Relaxed point defects in CdBe3Te4 (Pmn21)

Each is one defect in a periodic cell, named by the atoms that it adds and removes. Nearby atoms may have rearranged, and its site needn't be the most stable one. Unless it was free, the lattice is the bulk crystal's, which may come from another functional.

Sb in place of one Te atom (Be36Cd12SbTe47, charge -1), relaxed in r2SCAN+rVV10:
96
Lattice="8.2601 7.1231 -6.8053 -8.2601 7.1231 -6.8053 0 14.2461 6.8053" pbc="T T T"
Te -0.001 13.147 -10.81
Be -2.048 11.859 -10.217
Be 2.045 11.859 -10.218
Be -0.001 15.554 -10.201
Te -0.002 8.601 -7.778
Te -2.216 11.774 -7.767
Te 2.219 11.773 -7.768
Sb -0.001 15.784 -7.81
Te -2.267 18.913 -7.781
Te 2.267 18.914 -7.78
Te -0.002 22.828 -7.771
Te -4.131 8.24 -7.413
Te 4.131 8.241 -7.412
Te -4.138 15.372 -7.4
Te 4.137 15.371 -7.401
Be -2.036 16.639 -6.856
Be 2.033 16.642 -6.857
Be -6.178 9.544 -6.84
Be -2.082 9.542 -6.835
Be 2.08 9.542 -6.836
Be 6.178 9.543 -6.836
Be -4.112 12.975 -6.842
Be 4.115 12.975 -6.842
Cd 0.003 13.278 -6.838
Cd -0.001 20.196 -6.806
Cd 0 27.348 -6.777
Te -4.137 5.681 -4.372
Te 4.137 5.683 -4.372
Te -6.373 9.618 -4.404
Te -1.897 9.603 -4.377
Te 1.894 9.607 -4.379
Te 6.37 9.616 -4.399
Te -4.124 12.799 -4.377
Te 4.123 12.799 -4.378
Te -6.374 16.728 -4.379
Te -1.888 16.734 -4.377
Te 1.882 16.738 -4.379
Te 6.37 16.726 -4.376
Te -4.13 19.92 -4.377
Te 4.128 19.921 -4.377
Te -1.889 23.859 -4.38
Te 1.887 23.861 -4.383
Te -0.002 6.024 -4.012
Te -0.002 13.126 -4.019
Te -0.004 20.267 -4.014
Be -2.061 4.74 -3.432
Be 2.059 4.743 -3.433
Cd -4.153 8.296 -3.368
Cd 4.15 8.297 -3.368
Be 0 8.421 -3.43
Be -6.198 11.851 -3.428
Be -2.045 11.856 -3.433
Be 2.042 11.859 -3.435
Be 6.195 11.851 -3.428
Cd -4.117 15.408 -3.389
Cd 4.109 15.409 -3.391
Be -0.002 15.524 -3.44
Be -6.207 18.976 -3.438
Be -2.055 18.967 -3.43
Be 2.05 18.971 -3.431
Be 6.202 18.975 -3.437
Cd -4.127 22.529 -3.386
Cd 4.123 22.53 -3.386
Be -0.001 22.661 -3.431
Te -0.002 1.47 -0.977
Te -2.242 4.663 -0.982
Te 2.244 4.663 -0.983
Te -0.003 8.594 -0.973
Te -2.241 11.775 -0.975
Te 2.242 11.775 -0.975
Te -0.001 15.721 -0.974
Te -6.02 18.899 -0.985
Te -2.241 18.912 -0.972
Te 2.243 18.912 -0.973
Te 6.02 18.899 -0.985
Te -4.121 15.382 -0.604
Te 4.122 15.382 -0.607
Cd 0.001 5.98 0.018
Be -2.081 9.522 -0.031
Be 2.079 9.524 -0.033
Be -4.123 12.988 -0.033
Be 4.126 12.988 -0.034
Cd 0.001 13.109 0.004
Be -6.184 16.657 -0.032
Be -2.071 16.666 -0.03
Be 2.072 16.667 -0.031
Be 6.184 16.656 -0.03
Be -4.135 20.098 -0.022
Be 4.138 20.098 -0.023
Cd 0.001 20.244 0.012
Te -1.892 16.737 2.427
Te 1.888 16.741 2.426
Te -0.001 6.016 2.798
Te -0.002 13.145 2.793
Be -0.002 8.41 3.381
Be -0.001 15.542 3.376

Sb in place of one Te atom (Be36Cd12SbTe47, charge +1), relaxed in r2SCAN+rVV10:
96
Lattice="8.2601 7.1231 -6.8053 -8.2601 7.1231 -6.8053 0 14.2461 6.8053" pbc="T T T"
Te 0.007 13.119 -10.793
Be 0.004 15.568 -10.26
Be -2.053 11.838 -10.228
Be 2.064 11.837 -10.23
Sb 0.006 15.76 -7.859
Te 0.007 8.546 -7.778
Te -2.211 11.786 -7.771
Te 2.232 11.769 -7.777
Te -2.204 18.813 -7.784
Te 2.204 18.768 -7.789
Te 0.006 22.791 -7.776
Te -4.097 8.225 -7.428
Te 4.118 8.219 -7.427
Te -4.155 15.324 -7.41
Te 4.187 15.308 -7.414
Be -6.169 9.489 -6.864
Be 6.186 9.49 -6.863
Be -2.042 9.505 -6.82
Be 2.064 9.496 -6.82
Be -4.133 12.926 -6.824
Be 4.154 12.913 -6.825
Be -2.074 16.513 -6.811
Be 2.112 16.474 -6.8
Cd 0.009 20.18 -6.786
Cd 0.006 27.311 -6.774
Cd 0.022 13.13 -6.746
Te -4.123 5.639 -4.382
Te 4.137 5.642 -4.381
Te -6.35 9.577 -4.424
Te -1.882 9.572 -4.374
Te 1.894 9.572 -4.375
Te 6.362 9.577 -4.423
Te -4.137 12.759 -4.37
Te 4.142 12.757 -4.371
Te -6.368 16.693 -4.373
Te -1.891 16.677 -4.365
Te 1.903 16.675 -4.364
Te 6.377 16.69 -4.376
Te -4.122 19.87 -4.378
Te 4.129 19.868 -4.379
Te -1.881 23.829 -4.373
Te 1.892 23.826 -4.373
Te 0.007 5.974 -4.02
Te 0.003 13.103 -3.987
Te 0.005 20.225 -4.005
Be -2.051 4.695 -3.442
Be 2.065 4.697 -3.441
Cd -4.133 8.254 -3.387
Cd 4.141 8.256 -3.385
Be 0.006 8.372 -3.432
Be -6.211 11.804 -3.439
Be -2.071 11.815 -3.426
Be 2.072 11.818 -3.428
Be 6.212 11.804 -3.436
Cd -4.135 15.372 -3.376
Cd 4.142 15.366 -3.373
Be 0.001 15.508 -3.402
Be -6.201 18.94 -3.427
Be -2.056 18.933 -3.427
Be 2.06 18.934 -3.426
Be 6.21 18.935 -3.428
Cd -4.12 22.491 -3.401
Cd 4.128 22.489 -3.398
Be 0.004 22.631 -3.424
Te 0.008 1.422 -0.989
Te -2.23 4.612 -0.992
Te 2.25 4.612 -0.989
Te 0.012 8.542 -0.979
Te -2.251 11.739 -0.976
Te 2.252 11.737 -0.977
Te 0.003 15.664 -0.961
Te -2.242 18.85 -0.977
Te 2.253 18.849 -0.976
Te -6.01 18.868 -0.972
Te 6.023 18.868 -0.973
Te -4.151 15.305 -0.602
Te 4.157 15.31 -0.6
Cd 0.007 5.929 0.015
Be -2.042 9.493 -0.025
Be 2.067 9.494 -0.023
Be -4.147 12.891 -0.016
Be 4.151 12.898 -0.021
Cd 0.006 13.049 0.023
Be -6.185 16.616 -0.02
Be -2.073 16.595 -0.023
Be 2.083 16.596 -0.022
Be 6.196 16.616 -0.022
Be -4.115 20.061 -0.026
Be 4.129 20.059 -0.026
Cd 0.006 20.168 0.011
Te -1.888 16.688 2.42
Te 1.896 16.691 2.422
Te 0.002 5.972 2.796
Te 0.003 13.095 2.8
Be 0.004 8.371 3.377
Be 0.004 15.495 3.366

Sb in place of one Te atom (Be36Cd12SbTe47, atomic moments summing to 0.6 μB), relaxed in r2SCAN+rVV10:
96
Lattice="8.2601 7.1231 -6.8053 -8.2601 7.1231 -6.8053 0 14.2461 6.8053" pbc="T T T"
Te 0 13.132 -10.805
Be 0 15.557 -10.251
Be -2.053 11.847 -10.236
Be 2.053 11.849 -10.235
Te -0.001 8.567 -7.782
Te -2.224 11.789 -7.778
Te 2.228 11.79 -7.777
Sb 0.001 15.765 -7.844
Te -2.214 18.827 -7.784
Te 2.225 18.825 -7.785
Te 0 22.81 -7.776
Te -4.114 8.232 -7.426
Te 4.117 8.232 -7.426
Te -4.162 15.335 -7.409
Te 4.169 15.337 -7.41
Be -6.177 9.511 -6.861
Be 6.179 9.511 -6.858
Be -2.062 9.525 -6.832
Be 2.064 9.527 -6.834
Be -4.14 12.946 -6.833
Be 4.146 12.948 -6.834
Cd 0.002 13.148 -6.761
Be -2.083 16.538 -6.821
Be 2.088 16.539 -6.824
Cd 0.006 20.195 -6.794
Cd 0.003 27.331 -6.78
Te -4.131 5.66 -4.381
Te 4.131 5.66 -4.38
Te -6.366 9.593 -4.422
Te -1.891 9.586 -4.378
Te 1.889 9.591 -4.381
Te 6.364 9.59 -4.418
Te -4.135 12.774 -4.375
Te 4.135 12.774 -4.376
Te -6.376 16.71 -4.379
Te -1.895 16.702 -4.368
Te 1.894 16.705 -4.372
Te 6.376 16.707 -4.377
Te -4.128 19.889 -4.378
Te 4.13 19.889 -4.377
Te -1.887 23.841 -4.376
Te 1.887 23.845 -4.379
Te -0.001 5.998 -4.013
Te 0.001 13.126 -3.992
Te 0.001 20.239 -4.009
Be -2.058 4.713 -3.442
Be 2.057 4.714 -3.442
Cd -4.148 8.271 -3.382
Cd 4.143 8.271 -3.382
Be 0.001 8.394 -3.433
Be -6.208 11.82 -3.439
Be -2.061 11.832 -3.433
Be 2.062 11.834 -3.431
Be 6.207 11.818 -3.438
Cd -4.133 15.384 -3.38
Cd 4.131 15.384 -3.381
Be 0.001 15.526 -3.417
Be -2.056 18.948 -3.43
Be 2.057 18.949 -3.43
Be -6.207 18.954 -3.432
Be 6.208 18.953 -3.433
Cd -4.125 22.502 -3.399
Cd 4.124 22.502 -3.399
Be 0.001 22.639 -3.434
Te -0.001 1.44 -0.985
Te -2.235 4.63 -0.991
Te 2.24 4.63 -0.991
Te 0.001 8.561 -0.977
Te 2.246 11.749 -0.976
Te -2.239 11.752 -0.978
Te 0.001 15.692 -0.966
Te -6.016 18.883 -0.976
Te -2.24 18.87 -0.975
Te 2.247 18.871 -0.975
Te 6.022 18.882 -0.977
Te -4.142 15.328 -0.601
Te 4.148 15.326 -0.6
Cd 0.002 5.953 0.014
Be -2.06 9.506 -0.028
Be 2.065 9.504 -0.029
Be -4.14 12.925 -0.027
Be 4.15 12.922 -0.028
Cd 0.007 13.08 0.014
Be -6.184 16.635 -0.028
Be -2.079 16.621 -0.026
Be 2.085 16.622 -0.028
Be 6.188 16.634 -0.026
Be -4.122 20.079 -0.03
Be 4.13 20.079 -0.03
Cd 0.004 20.198 0.013
Te -1.892 16.707 2.425
Te 1.893 16.711 2.422
Te 0 5.991 2.793
Te 0.001 13.118 2.793
Be 0.001 8.387 3.376
Be 0.002 15.514 3.368
